Relaxed structures: Fm-3m LiF(100) on Imma SiB3(110)

6 cells of LiF(100) on 1 of SiB3(110), with [03-1] along [001]; the film is strained by +3.7% and −4.6% in the plane and +0.6% along its normal. The learned potential PET-MAD placed the film on the substrate, for up to three pairs of terminations. DFT then relaxed up to 6 Å on each side of the interface, with the rest of the substrate held and the rest of the film rigid, and the same atoms of each slab alone.

The interface (84 B, 54 F, 54 Li and 28 Si atoms), relaxed in r2SCAN+rVV10:
220
Lattice="6.1996 0 0 -3.0998 7.5344 0 0 0 56" pbc="T T F"
B 3.101 1.928 7.202
B 2.316 0.528 7.436
B 3.935 0.555 7.43
Si 0.012 3.077 7.768
B 4.574 2.044 8.034
B 1.642 1.995 8.066
B 3.12 2.974 8.575
Si 2.719 4.936 8.647
B 0.041 7.028 8.552
Si 0.414 5.079 8.737
B 1.708 0.424 9.048
B 4.592 0.47 9.016
Si 3.153 7.031 9.49
B 2.152 1.993 9.796
B 4.097 2.023 9.768
B 3.149 0.516 10.079
B 0.035 4.181 10.547
B -0.953 2.708 10.854
B 0.981 2.669 10.88
Si 3.107 5.145 11.065
B 1.422 4.216 11.623
B -1.384 4.279 11.566
Si 0.409 7.19 11.917
B -0.013 1.797 12.089
B 0.021 5.193 12.07
Si 2.724 7.328 12.197
B 1.388 2.717 12.596
B 4.781 2.771 12.56
Si 3.084 1.88 13.153
B -0.962 4.322 13.285
B 0.963 4.289 13.307
B -0.016 2.831 13.633
B 3.084 6.473 14
B 2.137 4.982 14.348
B 4.062 5.015 14.326
Si -0.016 7.424 14.479
B -1.712 6.587 15.037
B 1.681 6.533 15.073
Si -0.394 1.958 15.428
B 3.084 7.5 15.541
B 3.116 4.119 15.567
Si 3.494 2.127 15.681
B -1.681 5.086 16.036
B 1.712 5.032 16.072
Si 0.016 4.195 16.63
B -2.137 6.637 16.761
B 2.137 6.604 16.783
B 3.116 5.146 17.109
B 3.116 1.254 17.476
B -0.963 7.33 17.802
B 0.962 7.297 17.824
Si 0.016 2.204 17.955
B 4.519 1.313 18.549
B 1.712 1.367 18.513
Si 3.494 4.273 18.904
B 3.116 2.28 19.017
B -0.016 6.434 19.043
Si -0.394 4.441 19.157
B 1.388 7.347 19.548
B -1.419 7.401 19.512
Si 3.084 6.51 20.105
B 2.137 1.417 20.237
B 4.062 1.384 20.259
B -0.016 7.461 20.585
B -0.016 3.568 20.952
B 0.963 2.111 21.278
B 5.237 2.077 21.3
Si 3.084 4.519 21.431
B -1.419 3.628 22.025
B 1.388 3.682 21.989
Si -0.394 6.588 22.38
B 0.016 1.214 22.519
B -0.016 4.595 22.494
Si -2.706 6.756 22.633
B 4.812 2.127 23.024
B 1.419 2.182 22.988
Si 3.116 1.29 23.581
B -0.962 3.699 23.735
B 0.963 3.732 23.713
B 0.016 2.241 24.061
B 3.116 5.883 24.428
B 2.137 4.425 24.754
B 4.062 4.392 24.776
Si 0.016 6.834 24.907
B -1.684 5.944 25.505
B 1.712 5.997 25.465
Si 0.37 1.389 25.873
B 3.08 3.522 25.992
B 3.111 6.921 25.979
Si 2.692 1.529 26.135
B 1.672 4.496 26.445
B -1.713 4.438 26.511
Si -0.003 3.599 27.062
B -2.144 6.012 27.213
B 2.12 6.043 27.181
B 3.061 4.55 27.527
B 3.08 0.655 27.94
B 0.952 6.722 28.248
B -0.979 6.695 28.281
Si -0.017 1.666 28.542
B 4.505 0.74 28.986
B 1.68 0.708 29.052
Si 2.676 3.599 29.323
B 3.092 1.651 29.467
Si 0.347 3.756 29.538
B 0.001 5.776 29.478
B -1.405 6.733 30.01
B 1.445 6.744 29.953
Si 3.126 5.685 30.106
B 2.222 0.746 30.741
B 3.949 0.733 30.668
B 0.007 6.788 30.958
Li 0.335 1.915 31.644
F 4.694 1.286 31.805
Li 3.241 3.496 32.404
F 0.075 6.298 32.384
F -1.218 4.029 32.924
Li 0.659 4.419 32.903
F 2.502 5.216 32.889
Li 1.94 7.02 32.926
Li 2.016 0.999 33.008
F 1.506 2.773 32.996
Li -1.88 5.814 32.992
F 0.517 0.051 33.104
Li -1.105 3.872 34.827
F 2.348 0.799 34.883
Li 1.456 2.741 34.922
F 0.695 4.621 34.917
Li 2.559 5.138 34.903
F 1.679 7.127 34.868
Li 0.424 0.245 34.964
F 3.299 3.294 35.026
F -1.827 5.821 34.956
Li 4.102 1.493 35.111
F -0.327 2.069 35.06
Li -0.058 6.45 35.105
F 0.473 0.175 36.944
F 2.516 5.225 36.942
Li 2.259 0.835 36.984
F 4.077 1.424 37.002
Li -0.311 2.102 36.98
F 1.503 2.699 36.975
Li 3.308 3.344 36.963
F -1.084 3.963 36.993
Li 0.717 4.565 36.956
Li -1.86 5.809 36.954
F -0.048 6.473 36.98
Li 1.771 7.083 36.98
Li 0.468 0.191 38.97
F 2.277 0.818 38.97
Li 4.085 1.446 38.97
F -0.307 2.074 38.97
Li 1.502 2.702 38.97
F 3.31 3.33 38.97
Li -1.081 3.958 38.97
F 0.727 4.586 38.97
Li 2.535 5.213 38.97
F -1.856 5.841 38.97
Li -0.048 6.469 38.97
F 1.76 7.097 38.97
F 0.468 0.191 40.964
Li 2.277 0.818 40.964
F 4.085 1.446 40.964
Li -0.307 2.074 40.964
F 1.502 2.702 40.964
Li 3.31 3.33 40.964
F -1.081 3.958 40.964
Li 0.727 4.586 40.964
F 2.535 5.213 40.964
Li -1.856 5.841 40.964
F -0.048 6.469 40.964
Li 1.76 7.097 40.964
Li 0.468 0.191 42.958
F 2.277 0.818 42.958
Li 4.085 1.446 42.958
F -0.307 2.074 42.958
Li 1.502 2.702 42.958
F 3.31 3.33 42.958
Li -1.081 3.958 42.958
F 0.727 4.586 42.958
Li 2.535 5.213 42.958
F -1.856 5.841 42.958
Li -0.048 6.469 42.958
F 1.76 7.097 42.958
F 0.468 0.191 44.952
Li 2.277 0.818 44.952
F 4.085 1.446 44.952
Li -0.307 2.074 44.952
F 1.502 2.702 44.952
Li 3.31 3.33 44.952
F -1.081 3.958 44.952
Li 0.727 4.586 44.952
F 2.535 5.213 44.952
Li -1.856 5.841 44.952
F -0.048 6.469 44.952
Li 1.76 7.097 44.952
F 2.277 0.82 46.947
F -0.306 2.076 46.947
F 3.311 3.331 46.947
F 0.728 4.587 46.947
F -1.856 5.843 46.947
F 1.761 7.099 46.947
Li 0.471 0.187 46.956
Li 4.088 1.442 46.956
Li 1.504 2.698 46.956
Li -1.079 3.954 46.956
Li 2.538 5.21 46.956
Li -0.045 6.465 46.956
Li 2.278 0.821 48.896
Li -0.305 2.077 48.896
Li 3.311 3.333 48.896
Li 0.728 4.588 48.896
Li -1.855 5.844 48.896
Li 1.761 7.1 48.896
F 0.471 0.191 48.978
F 4.088 1.446 48.978
F 1.504 2.702 48.978
F -1.079 3.958 48.978
F 2.538 5.213 48.978
F -0.046 6.469 48.978

The strained slab of Fm-3m LiF(100) alone (54 F and 54 Li atoms), relaxed in r2SCAN+rVV10:
108
Lattice="6.1996 0 0 -3.0998 7.5344 0 0 0 30.24" pbc="T T F"
F 0.602 0.282 7.118
F 4.219 1.537 7.118
F 1.636 2.793 7.118
F -0.948 4.049 7.118
F 2.669 5.305 7.118
F 0.086 6.56 7.118
Li 2.41 0.91 7.178
Li -0.173 2.165 7.178
Li 3.443 3.421 7.178
Li 0.86 4.677 7.178
Li -1.723 5.933 7.178
Li 1.893 7.188 7.178
Li 0.601 0.282 9.126
F 2.41 0.91 9.139
Li 4.218 1.538 9.126
F -0.173 2.165 9.139
Li 1.634 2.793 9.126
F 3.443 3.421 9.139
Li -0.949 4.049 9.126
F 0.86 4.677 9.139
Li 2.668 5.305 9.126
F -1.723 5.933 9.139
Li 0.084 6.56 9.126
F 1.893 7.188 9.139
F 0.601 0.282 11.129
Li 2.408 0.91 11.131
F 4.217 1.538 11.129
Li -0.175 2.166 11.131
F 1.634 2.794 11.129
Li 3.441 3.422 11.131
F -0.949 4.049 11.129
Li 0.858 4.677 11.131
F 2.667 5.305 11.129
Li -1.725 5.933 11.131
F 0.084 6.561 11.129
Li 1.892 7.189 11.131
Li 0.6 0.283 13.127
F 2.408 0.911 13.127
Li 4.216 1.539 13.127
F -0.175 2.166 13.127
Li 1.633 2.794 13.127
F 3.441 3.422 13.127
Li -0.95 4.05 13.127
F 0.858 4.678 13.127
Li 2.666 5.306 13.127
F -1.725 5.934 13.127
Li 0.083 6.561 13.127
F 1.891 7.189 13.127
F 0.6 0.283 15.122
Li 2.408 0.911 15.122
F 4.216 1.539 15.122
Li -0.175 2.166 15.122
F 1.633 2.794 15.122
Li 3.441 3.422 15.122
F -0.95 4.05 15.122
Li 0.858 4.678 15.122
F 2.666 5.306 15.122
Li -1.725 5.934 15.122
F 0.083 6.561 15.122
Li 1.891 7.189 15.122
Li 0.6 0.283 17.116
F 2.408 0.911 17.116
Li 4.216 1.539 17.116
F -0.175 2.166 17.116
Li 1.633 2.794 17.116
F 3.441 3.422 17.116
Li -0.95 4.05 17.116
F 0.858 4.678 17.116
Li 2.666 5.306 17.116
F -1.725 5.934 17.116
Li 0.083 6.561 17.116
F 1.891 7.189 17.116
F 0.6 0.283 19.11
Li 2.408 0.911 19.11
F 4.216 1.539 19.11
Li -0.175 2.166 19.11
F 1.633 2.794 19.11
Li 3.441 3.422 19.11
F -0.95 4.05 19.11
Li 0.858 4.678 19.11
F 2.666 5.306 19.11
Li -1.725 5.934 19.11
F 0.083 6.561 19.11
Li 1.891 7.189 19.11
Li 0.603 0.279 21.114
F 2.409 0.912 21.105
Li 4.219 1.535 21.114
F -0.174 2.168 21.105
Li 1.636 2.791 21.114
F 3.442 3.424 21.105
Li -0.947 4.046 21.114
F 0.859 4.679 21.105
Li 2.669 5.302 21.114
F -1.724 5.935 21.105
Li 0.086 6.558 21.114
F 1.892 7.191 21.105
F 0.603 0.283 23.136
Li 2.409 0.913 23.054
F 4.219 1.538 23.136
Li -0.174 2.169 23.054
F 1.636 2.794 23.136
Li 3.443 3.425 23.054
F -0.947 4.05 23.136
Li 0.859 4.681 23.054
F 2.669 5.306 23.136
Li -1.724 5.936 23.054
F 0.086 6.561 23.136
Li 1.893 7.192 23.054
